Relaxed structures from a DFT study of the bcc Mo(110) / 3 atomic planes of Ta-terminated rock-salt TaN(111) / fcc Cu(111) junction

They can include metastable forms and reference structures, such as a clean host or a free molecule. Learned potentials proposed many of the starting structures, and made any amorphous part.

The stack (Cu60Mo50N9Ta18), relaxed in r2SCAN under constraints:
137
Lattice="5.1942 0 0 -2.5575 13.4716 0 0 0 38" pbc="T T F"
Mo 3.768 0.674 6.5
Mo 0.915 2.021 6.5
Mo 3.256 3.368 6.5
Mo 0.403 4.715 6.5
Mo 2.745 6.062 6.5
Mo -0.108 7.409 6.5
Mo 2.233 8.757 6.5
Mo -0.62 10.104 6.5
Mo 1.722 11.451 6.5
Mo -1.131 12.798 6.5
Mo 0 0 8.732
Mo 2.341 1.347 8.732
Mo -0.511 2.694 8.732
Mo 1.83 4.041 8.732
Mo -1.023 5.389 8.732
Mo 1.318 6.736 8.732
Mo -1.535 8.083 8.732
Mo 0.807 9.43 8.732
Mo -2.046 10.777 8.732
Mo 0.295 12.124 8.732
Mo 3.776 0.664 10.958
Mo 0.919 2.014 10.956
Mo 3.256 3.371 10.956
Mo 0.397 4.726 10.954
Mo 2.733 6.073 10.962
Mo -0.121 7.417 10.976
Mo 2.225 8.759 10.979
Mo -0.62 10.102 10.979
Mo 1.729 11.444 10.978
Mo -1.121 12.789 10.969
Mo -0.499 2.696 13.148
Mo 2.367 1.344 13.17
Mo 1.824 4.042 13.156
Mo 4.147 5.397 13.182
Mo 1.291 6.747 13.199
Mo 3.635 8.087 13.224
Mo 0.797 9.424 13.237
Mo -2.038 10.764 13.226
Mo 0.317 12.108 13.206
Mo -2.529 13.46 13.191
Mo 3.887 0.677 15.385
Mo 0.995 2.022 15.389
Mo 3.257 3.377 15.402
Mo 0.316 4.726 15.37
Mo 2.609 6.05 15.41
Mo -1.014 12.807 15.413
Mo -0.235 7.381 15.463
Mo 2.164 8.735 15.486
Mo -0.614 10.103 15.479
Mo 1.797 11.464 15.456
Ta 0.534 0.384 17.736
Ta 0.587 12.352 17.739
Ta 3.198 1.911 17.759
Ta 0.776 3.443 17.762
Ta 3.518 4.966 17.787
Ta 0.944 6.489 17.782
Ta 3.473 7.97 17.792
Ta 0.764 9.417 17.774
Ta -1.938 10.874 17.754
N 2.308 0.415 19.047
N -0.195 1.961 19.022
N 2.509 3.5 19.114
N 2.584 6.452 19.137
N -0.191 10.922 19.11
N 2.356 12.414 19.075
N -0.027 4.984 19.162
N -0.037 7.927 19.192
N 2.484 9.413 19.175
Ta 4.048 0.51 20.39
Ta 1.539 1.965 20.384
Ta 4.241 3.419 20.434
Ta 1.549 10.946 20.44
Ta -1.124 12.412 20.444
Ta 1.686 4.987 20.47
Ta -0.952 6.44 20.491
Ta 1.702 7.894 20.516
Ta -0.943 9.47 20.485
Cu 2.044 0.071 22.627
Cu 0.134 1.742 22.573
Cu 2.959 2.251 22.591
Cu 2.89 10.584 22.642
Cu 0.065 11.086 22.617
Cu 1.944 12.794 22.593
Cu 1.228 3.962 22.714
Cu 3.961 4.45 22.726
Cu 0.243 6.424 22.737
Cu 2.593 6.384 22.659
Cu -1.293 8.354 22.732
Cu 1.123 8.875 22.751
Cu 4.024 1.109 24.62
Cu 1.445 1.246 24.691
Cu 0.017 3.367 24.721
Cu 2.699 3.448 24.73
Cu 1.414 5.603 24.747
Cu 2.627 7.912 24.74
Cu -1.042 10.096 24.703
Cu 1.529 10.247 24.735
Cu -2.217 12.377 24.695
Cu 0.294 12.409 24.702
Cu 3.994 5.746 24.768
Cu 0.118 7.885 24.782
Cu 0.146 0.435 26.713
Cu 2.736 0.431 26.728
Cu 4.009 2.641 26.744
Cu 1.418 2.68 26.746
Cu 0.124 4.903 26.748
Cu 2.798 9.42 26.745
Cu -1.061 11.644 26.745
Cu 2.738 4.91 26.768
Cu 1.444 7.143 26.771
Cu -1.162 7.18 26.778
Cu 0.216 9.417 26.755
Cu 1.534 11.682 26.752
Cu 0.162 1.927 28.771
Cu 2.759 1.927 28.771
Cu 1.467 4.172 28.771
Cu 4.064 4.172 28.771
Cu 0.175 6.418 28.771
Cu 2.772 6.418 28.771
Cu -1.117 8.663 28.771
Cu 1.48 8.663 28.771
Cu 0.188 10.908 28.771
Cu 2.785 10.908 28.771
Cu -1.104 13.154 28.771
Cu 1.493 13.154 28.771
Cu 1.461 1.181 30.796
Cu 4.058 1.181 30.796
Cu 0.169 3.426 30.796
Cu 2.766 3.426 30.796
Cu 1.474 5.671 30.796
Cu 4.072 5.671 30.796
Cu 0.182 7.916 30.796
Cu 2.78 7.916 30.796
Cu -1.109 10.162 30.796
Cu 1.488 10.162 30.796
Cu 0.196 12.407 30.796
Cu 2.793 12.407 30.796

The stack (Cu60Mo50N9Ta18), relaxed in r2SCAN under constraints:
137
Lattice="5.1942 0 0 -2.5575 13.4716 0 0 0 38" pbc="T T F"
Mo 3.768 0.674 6.5
Mo 0.915 2.021 6.5
Mo 3.256 3.368 6.5
Mo 0.403 4.715 6.5
Mo 2.745 6.062 6.5
Mo -0.108 7.409 6.5
Mo 2.233 8.757 6.5
Mo -0.62 10.104 6.5
Mo 1.722 11.451 6.5
Mo -1.131 12.798 6.5
Mo 0 0 8.732
Mo 2.341 1.347 8.732
Mo -0.511 2.694 8.732
Mo 1.83 4.041 8.732
Mo -1.023 5.389 8.732
Mo 1.318 6.736 8.732
Mo -1.535 8.083 8.732
Mo 0.807 9.43 8.732
Mo -2.046 10.777 8.732
Mo 0.295 12.124 8.732
Mo 3.775 0.664 10.958
Mo 0.918 2.017 10.957
Mo 3.254 3.374 10.955
Mo 0.395 4.727 10.955
Mo 2.732 6.072 10.966
Mo -0.121 7.416 10.977
Mo 2.227 8.759 10.979
Mo -0.618 10.101 10.979
Mo 1.729 11.444 10.976
Mo -1.122 12.789 10.966
Mo -0.505 2.693 13.149
Mo 2.362 1.345 13.165
Mo 1.817 4.042 13.164
Mo 4.144 5.398 13.186
Mo 1.291 6.746 13.204
Mo 3.639 8.085 13.227
Mo 0.802 9.423 13.235
Mo -2.033 10.764 13.221
Mo 0.32 12.11 13.204
Mo -2.53 13.462 13.19
Mo 3.88 0.672 15.393
Mo 0.972 2.022 15.403
Mo 3.228 3.374 15.391
Mo 0.294 4.719 15.373
Mo 2.602 6.043 15.422
Mo -1.009 12.803 15.41
Mo -0.222 7.381 15.469
Mo 2.187 8.742 15.481
Mo -0.589 10.109 15.474
Mo 1.815 11.462 15.45
Ta 0.671 12.402 17.749
Ta 0.643 0.445 17.757
Ta 3.341 1.975 17.769
Ta 0.904 3.505 17.775
Ta 3.604 5.028 17.777
Ta 0.997 6.533 17.775
Ta 3.512 7.999 17.78
Ta 0.813 9.452 17.769
Ta -1.874 10.914 17.756
N 2.431 0.491 19.052
N -0.068 2.038 19.063
N 2.591 3.561 19.12
N -0.096 10.951 19.116
N 2.456 12.463 19.072
N 0.031 5.017 19.157
N 2.642 6.491 19.155
N -0.005 7.979 19.165
N 2.532 9.445 19.15
Ta 4.179 0.558 20.395
Ta 1.671 2.03 20.42
Ta 1.673 10.987 20.444
Ta -0.996 12.468 20.416
Ta 4.274 3.483 20.453
Ta 1.713 5.037 20.488
Ta -0.852 6.488 20.502
Ta 1.699 7.941 20.51
Ta -0.933 9.503 20.475
Cu 3.34 2.005 22.644
Cu 0.527 1.954 22.683
Cu 0.755 6.442 22.715
Cu 3.132 6.469 22.73
Cu -0.448 8.498 22.735
Cu 0.555 10.95 22.714
Cu -1.824 10.967 22.656
Cu 2.16 13.015 22.665
Cu -0.391 13.395 22.686
Cu 2.07 4.008 22.754
Cu -0.498 4.408 22.751
Cu 2.17 8.916 22.767
Cu 4.576 1.178 24.734
Cu 1.997 1.295 24.735
Cu -1.771 12.465 24.727
Cu 0.761 12.463 24.734
Cu 0.704 3.458 24.763
Cu 3.379 3.465 24.764
Cu 2.003 5.656 24.773
Cu -0.584 5.786 24.78
Cu 0.819 7.961 24.771
Cu 3.345 7.962 24.768
Cu -0.587 10.159 24.752
Cu 2.03 10.295 24.769
Cu 0.726 0.492 26.766
Cu 3.306 0.488 26.775
Cu 2.034 2.742 26.783
Cu 4.631 2.712 26.788
Cu 0.724 4.972 26.791
Cu 3.339 4.975 26.787
Cu -0.54 7.243 26.794
Cu 2.058 7.208 26.792
Cu 0.755 9.477 26.78
Cu 3.335 9.473 26.787
Cu -0.53 11.707 26.773
Cu 2.069 11.742 26.782
Cu 0.742 1.993 28.803
Cu 3.339 1.993 28.803
Cu -0.55 4.238 28.803
Cu 2.047 4.238 28.803
Cu 0.755 6.483 28.803
Cu 3.352 6.483 28.803
Cu -0.537 8.729 28.803
Cu 2.06 8.729 28.803
Cu -1.829 10.974 28.803
Cu 0.768 10.974 28.803
Cu -0.524 13.219 28.803
Cu 2.073 13.219 28.803
Cu 2.041 1.246 30.828
Cu 4.638 1.246 30.828
Cu 0.749 3.492 30.828
Cu 3.346 3.492 30.828
Cu -0.543 5.737 30.828
Cu 2.054 5.737 30.828
Cu 0.762 7.982 30.828
Cu 3.359 7.982 30.828
Cu -0.53 10.227 30.828
Cu 2.068 10.227 30.828
Cu -1.822 12.473 30.828
Cu 0.776 12.473 30.828

The stack (Cu60Mo50N9Ta18), relaxed in r2SCAN under constraints:
137
Lattice="5.1942 0 0 -2.5575 13.4716 0 0 0 38" pbc="T T F"
Mo 3.768 0.674 6.5
Mo 0.915 2.021 6.5
Mo 3.256 3.368 6.5
Mo 0.403 4.715 6.5
Mo 2.745 6.062 6.5
Mo -0.108 7.409 6.5
Mo 2.233 8.757 6.5
Mo -0.62 10.104 6.5
Mo 1.722 11.451 6.5
Mo -1.131 12.798 6.5
Mo 0 0 8.732
Mo 2.341 1.347 8.732
Mo -0.511 2.694 8.732
Mo 1.83 4.041 8.732
Mo -1.023 5.389 8.732
Mo 1.318 6.736 8.732
Mo -1.535 8.083 8.732
Mo 0.807 9.43 8.732
Mo -2.046 10.777 8.732
Mo 0.295 12.124 8.732
Mo 3.759 0.683 10.96
Mo 0.905 2.03 10.97
Mo 3.25 3.374 10.978
Mo 0.405 4.717 10.979
Mo 2.754 6.059 10.979
Mo -0.095 7.402 10.974
Mo 2.244 8.745 10.96
Mo -0.615 10.093 10.954
Mo 1.72 11.448 10.956
Mo -1.136 12.805 10.956
Mo 5.168 0.004 13.174
Mo 2.313 1.361 13.194
Mo 4.662 2.711 13.209
Mo 1.823 4.054 13.228
Mo -1.012 5.394 13.236
Mo 1.342 6.732 13.22
Mo -1.508 8.072 13.197
Mo 0.828 9.424 13.179
Mo -2.043 10.776 13.155
Mo 0.281 12.124 13.151
Mo 3.649 0.671 15.389
Mo 0.8 2.012 15.421
Mo 2.364 8.768 15.404
Mo -0.539 10.094 15.373
Mo 1.713 11.444 15.405
Mo -1.214 12.797 15.391
Mo 3.185 3.358 15.46
Mo 0.403 4.72 15.479
Mo 2.817 6.088 15.484
Mo 0.019 7.438 15.458
Ta 1.833 0.977 17.738
Ta 4.405 2.478 17.741
Ta 1.733 3.956 17.754
Ta -0.969 5.413 17.773
Ta 1.519 6.862 17.791
Ta -1.137 8.352 17.78
Ta 1.499 9.873 17.787
Ta -0.95 11.393 17.764
Ta 1.813 12.925 17.762
N 0.02 12.881 19.028
N 0.055 0.941 19.051
N 2.642 2.412 19.081
N -0.018 3.916 19.107
N 2.42 8.384 19.135
N 2.513 11.337 19.112
N 2.501 5.422 19.174
N -0.157 6.906 19.188
N -0.161 9.85 19.162
Ta 3.52 0.85 20.416
Ta 0.915 2.425 20.425
Ta 3.434 3.889 20.435
Ta 0.782 11.408 20.427
Ta -1.713 12.87 20.391
Ta 0.734 5.359 20.494
Ta 3.302 6.942 20.497
Ta 0.763 8.396 20.488
Ta 3.322 9.847 20.484
Cu 0.478 1.233 22.609
Cu 2.976 1.966 22.63
Cu -0.33 3.664 22.604
Cu 2.034 4.154 22.643
Cu 2.115 12.523 22.601
Cu -0.256 12.988 22.587
Cu 3.781 5.882 22.72
Cu -0.433 8.322 22.732
Cu 2.406 8.391 22.657
Cu 1.033 10.316 22.709
Cu -1.367 10.793 22.748
Cu 1.108 6.4 22.751
Cu 4.596 0.848 24.695
Cu 2.091 0.865 24.692
Cu 0.934 3.041 24.651
Cu 3.517 3.188 24.697
Cu -0.222 5.32 24.73
Cu 3.559 7.55 24.745
Cu 2.333 9.874 24.733
Cu 0.852 12.045 24.689
Cu -1.722 12.19 24.722
Cu 2.287 5.39 24.751
Cu 0.989 7.7 24.775
Cu -0.342 9.826 24.774
Cu 3.452 0.114 26.745
Cu 0.859 0.151 26.749
Cu -0.377 2.374 26.721
Cu 2.232 2.367 26.73
Cu -0.332 6.854 26.749
Cu -0.397 11.363 26.749
Cu 2.215 11.37 26.742
Cu 0.972 4.584 26.752
Cu 3.566 4.623 26.752
Cu 2.248 6.857 26.773
Cu -1.65 9.093 26.767
Cu 0.959 9.132 26.777
Cu 0.928 1.627 28.772
Cu 3.525 1.627 28.772
Cu -0.364 3.872 28.772
Cu 2.233 3.872 28.772
Cu 0.941 6.117 28.772
Cu 3.538 6.117 28.772
Cu -0.351 8.363 28.772
Cu 2.246 8.363 28.772
Cu -1.643 10.608 28.772
Cu 0.955 10.608 28.772
Cu -0.337 12.853 28.772
Cu 2.26 12.853 28.772
Cu 2.228 0.88 30.797
Cu 4.825 0.88 30.797
Cu 0.936 3.125 30.797
Cu 3.533 3.125 30.797
Cu -0.356 5.371 30.797
Cu 2.241 5.371 30.797
Cu 0.949 7.616 30.797
Cu 3.546 7.616 30.797
Cu -0.343 9.861 30.797
Cu 2.254 9.861 30.797
Cu -1.635 12.107 30.797
Cu 0.962 12.107 30.797

The stack (Cu60Mo50N9Ta18), relaxed in r2SCAN under constraints:
137
Lattice="5.1942 0 0 -2.5575 13.4716 0 0 0 38" pbc="T T F"
Mo 3.768 0.674 6.5
Mo 0.915 2.021 6.5
Mo 3.256 3.368 6.5
Mo 0.403 4.715 6.5
Mo 2.745 6.062 6.5
Mo -0.108 7.409 6.5
Mo 2.233 8.757 6.5
Mo -0.62 10.104 6.5
Mo 1.722 11.451 6.5
Mo -1.131 12.798 6.5
Mo 0 0 8.732
Mo 2.341 1.347 8.732
Mo -0.511 2.694 8.732
Mo 1.83 4.041 8.732
Mo -1.023 5.389 8.732
Mo 1.318 6.736 8.732
Mo -1.535 8.083 8.732
Mo 0.807 9.43 8.732
Mo -2.046 10.777 8.732
Mo 0.295 12.124 8.732
Mo 3.771 0.67 10.98
Mo 0.924 2.013 10.975
Mo 3.267 3.358 10.965
Mo 0.411 4.706 10.957
Mo 2.748 6.059 10.956
Mo -0.109 7.417 10.955
Mo 2.227 8.77 10.955
Mo -0.631 10.115 10.967
Mo 1.712 11.458 10.979
Mo -1.136 12.8 10.979
Mo 1.327 6.737 13.147
Mo 2.356 1.331 13.22
Mo -0.485 2.677 13.201
Mo 1.858 4.03 13.185
Mo -1.001 5.387 13.161
Mo 3.649 8.087 13.165
Mo 0.782 9.442 13.188
Mo 3.123 10.788 13.207
Mo 0.277 12.125 13.232
Mo 2.635 13.463 13.238
Mo 1.012 2.031 15.447
Mo 3.381 3.372 15.4
Mo 0.516 4.715 15.382
Mo 2.803 6.065 15.396
Mo -0.137 7.417 15.389
Mo 2.125 8.762 15.373
Mo -0.757 10.083 15.43
Mo 3.802 0.677 15.478
Mo 1.613 11.421 15.477
Mo -1.172 12.782 15.488
Ta -0.144 2.969 17.736
Ta 2.464 4.481 17.741
Ta 0.013 0.021 17.773
Ta 2.511 1.481 17.754
Ta -0.029 6.014 17.758
Ta 2.749 7.545 17.763
Ta 0.263 9.069 17.779
Ta 2.845 10.578 17.787
Ta 0.165 12.046 17.793
N 4.24 4.519 19.039
N 1.753 6.065 19.032
N 4.27 1.541 19.098
N 1.631 3.038 19.062
N -0.749 7.59 19.125
N -0.699 10.531 19.143
N 1.747 0.028 19.175
N 1.893 9.064 19.165
N 1.869 12.013 19.197
Ta 0.821 1.574 20.428
Ta 3.348 3.041 20.434
Ta 0.781 4.603 20.392
Ta 3.47 6.055 20.395
Ta 0.969 7.505 20.44
Ta 3.524 0.091 20.477
Ta -1.595 9.069 20.474
Ta 0.966 10.523 20.496
Ta -1.575 11.981 20.526
Cu 2.154 1.175 22.627
Cu 4.519 1.732 22.598
Cu 1.243 3.408 22.588
Cu 3.966 4.171 22.622
Cu 2.068 5.842 22.578
Cu -0.291 6.339 22.6
Cu 3.192 8.048 22.73
Cu 0.757 8.524 22.739
Cu -0.671 10.411 22.661
Cu 2.178 10.529 22.734
Cu 0.584 12.413 22.708
Cu -2.216 12.987 22.738
Cu 0.759 5.197 24.628
Cu 3.436 0.708 24.688
Cu 0.808 0.859 24.732
Cu -0.416 3.025 24.694
Cu 2.272 2.975 24.69
Cu 3.37 5.33 24.697
Cu -0.565 7.54 24.738
Cu 1.947 7.45 24.732
Cu -0.667 11.994 24.727
Cu 3.313 9.693 24.759
Cu 0.706 9.84 24.773
Cu 2.019 11.974 24.776
Cu 4.636 1.53 26.747
Cu 0.802 3.756 26.725
Cu 3.398 3.777 26.737
Cu -0.522 6 26.735
Cu 2.05 5.983 26.744
Cu 2.066 1.521 26.75
Cu 3.324 8.227 26.759
Cu 0.735 8.26 26.761
Cu -0.581 10.505 26.775
Cu 2.038 10.495 26.781
Cu 0.726 12.741 26.752
Cu -1.865 12.769 26.758
Cu 2.009 0.016 28.772
Cu 4.606 0.016 28.772
Cu 0.717 2.261 28.772
Cu 3.314 2.261 28.772
Cu -0.575 4.506 28.772
Cu 2.022 4.506 28.772
Cu 0.73 6.751 28.772
Cu 3.327 6.751 28.772
Cu -0.562 8.997 28.772
Cu 2.035 8.997 28.772
Cu -1.854 11.242 28.772
Cu 0.743 11.242 28.772
Cu 0.709 0.762 30.797
Cu 3.306 0.762 30.797
Cu 2.014 3.008 30.797
Cu 4.611 3.008 30.797
Cu 0.722 5.253 30.797
Cu 3.32 5.253 30.797
Cu -0.57 7.498 30.797
Cu 2.028 7.498 30.797
Cu 0.736 9.743 30.797
Cu 3.333 9.743 30.797
Cu -0.556 11.989 30.797
Cu 2.041 11.989 30.797

The stack (Cu59Mo50N9Ta18), relaxed in r2SCAN under constraints:
136
Lattice="5.1942 0 0 -2.5575 13.4716 0 0 0 38" pbc="T T F"
Mo 3.768 0.674 6.5
Mo 0.915 2.021 6.5
Mo 3.256 3.368 6.5
Mo 0.403 4.715 6.5
Mo 2.745 6.062 6.5
Mo -0.108 7.409 6.5
Mo 2.233 8.757 6.5
Mo -0.62 10.104 6.5
Mo 1.722 11.451 6.5
Mo -1.131 12.798 6.5
Mo 0 0 8.732
Mo 2.341 1.347 8.732
Mo -0.511 2.694 8.732
Mo 1.83 4.041 8.732
Mo -1.023 5.389 8.732
Mo 1.318 6.736 8.732
Mo -1.535 8.083 8.732
Mo 0.807 9.43 8.732
Mo -2.046 10.777 8.732
Mo 0.295 12.124 8.732
Mo 3.781 0.663 10.973
Mo 0.925 2.006 10.957
Mo 3.26 3.356 10.954
Mo 0.402 4.713 10.956
Mo 2.739 6.07 10.955
Mo -0.118 7.42 10.961
Mo 2.224 8.768 10.971
Mo -0.623 10.112 10.979
Mo 1.726 11.453 10.98
Mo -1.121 12.793 10.981
Mo 1.829 4.036 13.147
Mo 2.371 1.331 13.197
Mo -0.491 2.683 13.173
Mo 4.154 5.385 13.151
Mo 1.293 6.744 13.175
Mo 3.634 8.102 13.194
Mo 0.79 9.451 13.213
Mo -2.047 10.792 13.237
Mo 0.312 12.13 13.242
Mo -2.531 13.464 13.22
Mo 1.048 2.017 15.39
Mo 3.324 3.349 15.377
Mo 0.377 4.705 15.392
Mo 2.646 6.061 15.373
Mo -0.233 7.406 15.382
Mo 2.125 8.748 15.428
Mo 3.907 0.699 15.464
Mo -0.673 10.101 15.47
Mo 1.741 11.464 15.493
Mo -1.039 12.828 15.499
Ta 3.063 4.696 17.743
Ta 0.601 6.24 17.722
Ta 3.23 7.766 17.713
Ta 0.588 9.261 17.738
Ta 0.25 0.161 17.817
Ta 2.805 1.639 17.8
Ta 0.293 3.168 17.775
Ta 3.095 10.727 17.773
Ta 0.388 12.181 17.805
N 1.305 4.654 19.044
N 4.013 6.174 18.999
N 1.445 7.717 19.025
N 3.823 3.181 19.125
N -1.179 9.198 19.084
N 3.757 0.215 19.228
N 1.172 1.69 19.195
N 1.356 10.674 19.15
N -1.326 12.186 19.202
Ta 2.274 6.179 20.338
Ta -0.373 4.708 20.441
Ta -0.298 7.64 20.375
Ta 4.636 1.761 20.499
Ta 2.129 3.228 20.462
Ta 2.291 9.137 20.45
Ta -0.405 10.647 20.478
Ta 2.087 12.153 20.499
Ta 1.99 0.213 20.559
Cu 1.476 5.025 22.54
Cu 3.786 6.272 22.491
Cu 1.323 7.573 22.506
Cu -1.033 8.906 22.531
Cu -0.026 0.25 22.614
Cu 0.817 2.625 22.634
Cu 3.755 3.653 22.56
Cu 1.206 10.074 22.611
Cu -1.824 11.326 22.618
Cu 0.427 12.349 22.642
Cu 2.968 1.355 22.668
Cu 4.582 2.129 24.605
Cu 0.569 4.339 24.648
Cu 2.037 6.594 24.624
Cu 0.64 8.811 24.636
Cu -0.494 11.018 24.64
Cu 2.01 2.187 24.735
Cu 3.197 4.459 24.694
Cu -0.531 6.652 24.665
Cu 3.163 8.876 24.672
Cu 2.046 11.173 24.68
Cu -1.615 13.296 24.7
Cu 0.914 13.413 24.726
Cu 0.699 1.377 26.686
Cu 3.309 1.389 26.715
Cu -0.623 3.621 26.691
Cu 1.979 3.645 26.717
Cu 0.724 5.864 26.683
Cu 3.323 5.892 26.705
Cu -0.598 8.124 26.692
Cu 1.997 8.097 26.697
Cu 0.775 10.338 26.691
Cu -1.831 10.364 26.691
Cu -0.471 12.574 26.711
Cu 2.115 12.606 26.716
Cu 2.024 0.632 28.719
Cu 4.621 0.632 28.719
Cu 0.732 2.878 28.719
Cu 3.329 2.878 28.719
Cu -0.56 5.123 28.719
Cu 2.038 5.123 28.719
Cu 0.746 7.368 28.719
Cu 3.343 7.368 28.719
Cu -0.546 9.614 28.719
Cu 2.051 9.614 28.719
Cu -1.838 11.859 28.719
Cu 0.759 11.859 28.719
Cu 2.032 2.131 30.744
Cu 4.629 2.131 30.744
Cu 0.74 4.376 30.744
Cu 3.337 4.376 30.744
Cu -0.552 6.622 30.744
Cu 2.045 6.622 30.744
Cu 0.753 8.867 30.744
Cu 3.35 8.867 30.744
Cu -0.539 11.112 30.744
Cu 2.058 11.112 30.744
Cu -1.831 13.357 30.744
Cu 0.766 13.357 30.744

The stack (Cu58Mo50N9Ta18), relaxed in r2SCAN under constraints:
135
Lattice="5.1942 0 0 -2.5575 13.4716 0 0 0 38" pbc="T T F"
Mo 3.768 0.674 6.5
Mo 0.915 2.021 6.5
Mo 3.256 3.368 6.5
Mo 0.403 4.715 6.5
Mo 2.745 6.062 6.5
Mo -0.108 7.409 6.5
Mo 2.233 8.757 6.5
Mo -0.62 10.104 6.5
Mo 1.722 11.451 6.5
Mo -1.131 12.798 6.5
Mo 0 0 8.732
Mo 2.341 1.347 8.732
Mo -0.511 2.694 8.732
Mo 1.83 4.041 8.732
Mo -1.023 5.389 8.732
Mo 1.318 6.736 8.732
Mo -1.535 8.083 8.732
Mo 0.807 9.43 8.732
Mo -2.046 10.777 8.732
Mo 0.295 12.124 8.732
Mo 3.761 0.676 10.979
Mo 0.916 2.016 10.979
Mo 3.264 3.36 10.975
Mo 0.413 4.705 10.966
Mo 2.752 6.052 10.956
Mo -0.105 7.406 10.957
Mo 2.231 8.763 10.954
Mo -0.628 10.117 10.954
Mo 1.708 11.462 10.965
Mo -1.143 12.805 10.978
Mo -1.529 8.084 13.146
Mo 5.174 0.001 13.231
Mo 2.338 1.34 13.239
Mo -0.5 2.678 13.223
Mo 1.855 4.022 13.201
Mo -0.995 5.377 13.186
Mo 1.34 6.733 13.163
Mo 0.795 9.434 13.164
Mo 3.12 10.787 13.185
Mo 0.267 12.137 13.206
Mo 0.53 4.715 15.402
Mo 2.855 6.061 15.38
Mo -0.053 7.41 15.393
Mo 2.2 8.767 15.393
Mo -0.733 10.115 15.368
Mo 1.579 11.436 15.426
Mo 3.719 0.656 15.491
Mo 0.945 2.016 15.48
Mo 3.354 3.384 15.455
Mo -1.249 12.77 15.476
Ta 2.179 4.288 17.742
Ta -0.416 5.81 17.731
Ta 2.338 1.353 17.779
Ta -0.342 2.813 17.763
Ta 2.292 7.347 17.763
Ta -0.134 8.885 17.763
Ta 2.553 10.41 17.775
Ta -0.041 11.891 17.79
Ta 2.482 13.382 17.804
N 1.386 5.866 19.006
N -1.112 7.404 19.032
N 3.992 4.349 19.065
N 1.513 8.97 19.142
N 4.114 1.369 19.179
N 1.387 2.811 19.157
N -0.941 10.389 19.167
N 1.571 11.815 19.17
N -1.052 13.4 19.186
Ta 3.152 5.902 20.334
Ta 3.172 2.872 20.392
Ta 0.574 4.412 20.416
Ta 0.618 7.382 20.387
Ta 3.253 8.9 20.36
Ta -1.904 11.871 20.403
Ta 0.693 13.339 20.426
Ta 0.616 1.39 20.693
Ta 0.679 10.353 20.692
Cu 1.692 5.906 22.488
Cu -0.765 5.981 22.515
Cu 1.942 8.329 22.521
Cu -0.571 8.359 22.542
Cu 3.298 1.317 22.567
Cu 1.853 3.408 22.576
Cu 4.519 3.504 22.582
Cu -1.869 10.418 22.571
Cu 1.934 12.516 22.573
Cu -0.659 12.652 22.573
Cu 3.251 7.234 24.44
Cu 0.666 7.242 24.488
Cu 4.566 0.527 24.564
Cu 1.957 0.562 24.579
Cu 0.645 2.729 24.592
Cu 3.258 2.751 24.611
Cu 2.023 4.942 24.633
Cu -0.626 9.555 24.614
Cu 1.972 9.569 24.585
Cu -1.92 11.795 24.61
Cu 0.653 11.763 24.551
Cu -0.566 4.952 24.65
Cu 1.965 2.025 26.617
Cu 4.566 2.016 26.613
Cu 0.697 4.259 26.638
Cu 3.293 4.261 26.64
Cu -0.624 6.529 26.575
Cu 1.979 6.522 26.573
Cu 0.687 8.748 26.584
Cu 3.274 8.742 26.585
Cu -0.606 11.012 26.615
Cu 1.979 11.014 26.607
Cu -1.893 13.266 26.61
Cu 0.702 13.253 26.6
Cu 0.677 1.282 28.624
Cu 3.274 1.282 28.624
Cu -0.615 3.527 28.624
Cu 1.982 3.527 28.624
Cu 0.69 5.772 28.624
Cu 3.287 5.772 28.624
Cu -0.602 8.017 28.624
Cu 1.995 8.017 28.624
Cu -1.894 10.263 28.624
Cu 0.703 10.263 28.624
Cu -0.589 12.508 28.624
Cu 2.008 12.508 28.624
Cu 1.976 0.535 30.649
Cu 4.574 0.535 30.649
Cu 0.685 2.78 30.649
Cu 3.282 2.78 30.649
Cu -0.607 5.026 30.649
Cu 1.99 5.026 30.649
Cu 0.698 7.271 30.649
Cu 3.295 7.271 30.649
Cu -0.594 9.516 30.649
Cu 2.003 9.516 30.649
Cu -1.886 11.761 30.649
Cu 0.711 11.761 30.649
